Relaxed crystal structures

K2MnSnTe4 (I-42m), relaxed in r2SCAN+rVV10:
{"group": "I-42m", "cell": {"a": 8.594, "c": 7.194}, "sites": [["K", "4c", 0, 0.5, 0], ["Mn", "2a", 0, 0, 0], ["Sn", "2b", 0, 0, 0.5], ["Te", "8i", 0.1743, 0.1743, 0.2511]]}

CuMn2InTe4 (I-42m), relaxed in r2SCAN+rVV10:
{"group": "I-42m", "cell": {"a": 6.224, "c": 12.484}, "sites": [["Cu", "2a", 0, 0, 0], ["In", "2b", 0, 0, 0.5], ["Mn", "4d", 0, 0.5, 0.25], ["Te", "8i", 0.2339, 0.2339, 0.1241]]}

CoMn3Te4 (I-42m), relaxed in r2SCAN+rVV10:
{"group": "I-42m", "cell": {"a": 6.18, "c": 12.403}, "sites": [["Co", "2a", 0, 0, 0], ["Mn", "2b", 0, 0, 0.5], ["Mn", "4d", 0, 0.5, 0.25], ["Te", "8i", 0.2414, 0.2414, 0.1209]]}

Mn3FeTe4 (I-42m), relaxed in r2SCAN+rVV10:
{"group": "I-42m", "cell": {"a": 6.285, "c": 12.182}, "sites": [["Fe", "2a", 0, 0, 0], ["Mn", "2b", 0, 0, 0.5], ["Mn", "4d", 0, 0.5, 0.25], ["Te", "8i", 0.2445, 0.2445, 0.1226]]}

Mn3FeTe4 (I-42m), relaxed in r2SCAN+rVV10:
{"group": "I-42m", "cell": {"a": 6.058, "c": 12.229}, "sites": [["Fe", "2a", 0, 0, 0], ["Mn", "2b", 0, 0, 0.5], ["Mn", "4c", 0, 0.5, 0], ["Te", "8i", 0.2454, 0.2454, 0.1337]]}

MgMn3Te4 (I-42m), relaxed in r2SCAN+rVV10:
{"group": "I-42m", "cell": {"a": 6.328, "c": 11.915}, "sites": [["Mg", "2a", 0, 0, 0], ["Mn", "2b", 0, 0, 0.5], ["Mn", "4c", 0, 0.5, 0], ["Te", "8i", 0.2566, 0.2566, 0.1351]]}

Mn4PdTe4 (I-42m), relaxed in r2SCAN+rVV10:
{"group": "I-42m", "cell": {"a": 6.211, "c": 11.955}, "sites": [["Pd", "2a", 0, 0, 0], ["Mn", "4d", 0, 0.5, 0.25], ["Mn", "4e", 0, 0, 0.2322], ["Te", "8i", 0.2671, 0.2671, 0.115]]}

Li2Mn3Te4 (I-42m), relaxed in r2SCAN+rVV10:
{"group": "I-42m", "cell": {"a": 6.311, "c": 12.884}, "sites": [["Mn", "2a", 0, 0, 0], ["Mn", "4c", 0, 0.5, 0], ["Li", "4e", 0, 0, 0.2539], ["Te", "8i", 0.2453, 0.2453, 0.1221]]}

Cu2Mn3Te4 (I-42m), relaxed in r2SCAN+rVV10:
{"group": "I-42m", "cell": {"a": 6.211, "c": 11.899}, "sites": [["Mn", "2a", 0, 0, 0], ["Mn", "4c", 0, 0.5, 0], ["Cu", "4e", 0, 0, 0.2317], ["Te", "8i", 0.2576, 0.2576, 0.1325]]}

Li2Mn3Te4 (I-42m), relaxed in r2SCAN+rVV10:
{"group": "I-42m", "cell": {"a": 6.182, "c": 13.436}, "sites": [["Mn", "2a", 0, 0, 0], ["Mn", "4c", 0, 0.5, 0], ["Li", "4d", 0, 0.5, 0.25], ["Te", "8i", 0.2486, 0.2486, 0.1195]]}

Li2Mn3Te4 (I-42m), relaxed in r2SCAN+rVV10:
{"group": "I-42m", "cell": {"a": 6.358, "c": 12.544}, "sites": [["Mn", "2a", 0, 0, 0], ["Li", "4c", 0, 0.5, 0], ["Mn", "4e", 0, 0, 0.2545], ["Te", "8i", 0.2431, 0.2431, 0.1273]]}

Li2Mg3Te4 (I-42m), no spin, relaxed in r2SCAN+rVV10:
{"group": "I-42m", "cell": {"a": 6.442, "c": 13.092}, "sites": [["Mg", "2a", 0, 0, 0], ["Li", "4c", 0, 0.5, 0], ["Mg", "4e", 0, 0, 0.26], ["Te", "8i", 0.241, 0.241, 0.1257]]}

Ag2Mn3Te4 (I-42m), relaxed in r2SCAN+rVV10:
{"group": "I-42m", "cell": {"a": 6.383, "c": 12.645}, "sites": [["Mn", "2a", 0, 0, 0], ["Mn", "4c", 0, 0.5, 0], ["Ag", "4e", 0, 0, 0.2378], ["Te", "8i", 0.2562, 0.2562, 0.119]]}

CoMn3Te4 (I-42m), relaxed in r2SCAN+rVV10:
{"group": "I-42m", "cell": {"a": 6.085, "c": 12.079}, "sites": [["Co", "2a", 0, 0, 0], ["Mn", "2b", 0, 0, 0.5], ["Mn", "4c", 0, 0.5, 0], ["Te", "8i", 0.2403, 0.2403, 0.1337]]}

Mn3CrTe4 (I-42m), relaxed in r2SCAN+rVV10:
{"group": "I-42m", "cell": {"a": 6.034, "c": 12.283}, "sites": [["Cr", "2a", 0, 0, 0], ["Mn", "2b", 0, 0, 0.5], ["Mn", "4c", 0, 0.5, 0], ["Te", "8i", 0.2515, 0.2515, 0.1362]]}
